Relaxed crystal structures

RuAsO4 (Cmmm), relaxed in r2SCAN:
{"group": "Cmmm", "cell": {"a": 6.386, "b": 6.24, "c": 3.034}, "sites": [["Ru", "2a", 0, 0, 0], ["As", "2c", 0.5, 0, 0.5], ["O", "4g", 0.3129, 0, 0], ["O", "4j", 0, 0.21, 0.5]]}

Ru7As (P-6m2), relaxed in r2SCAN:
{"group": "P-6m2", "cell": {"a": 5.441, "c": 4.262}, "sites": [["As", "1a", 0, 0, 0], ["Ru", "3j", 0.5022, 0.4978, 0], ["Ru", "3k", 0.1664, 0.8336, 0.5], ["Ru", "1f", "2/3", "1/3", 0.5]]}
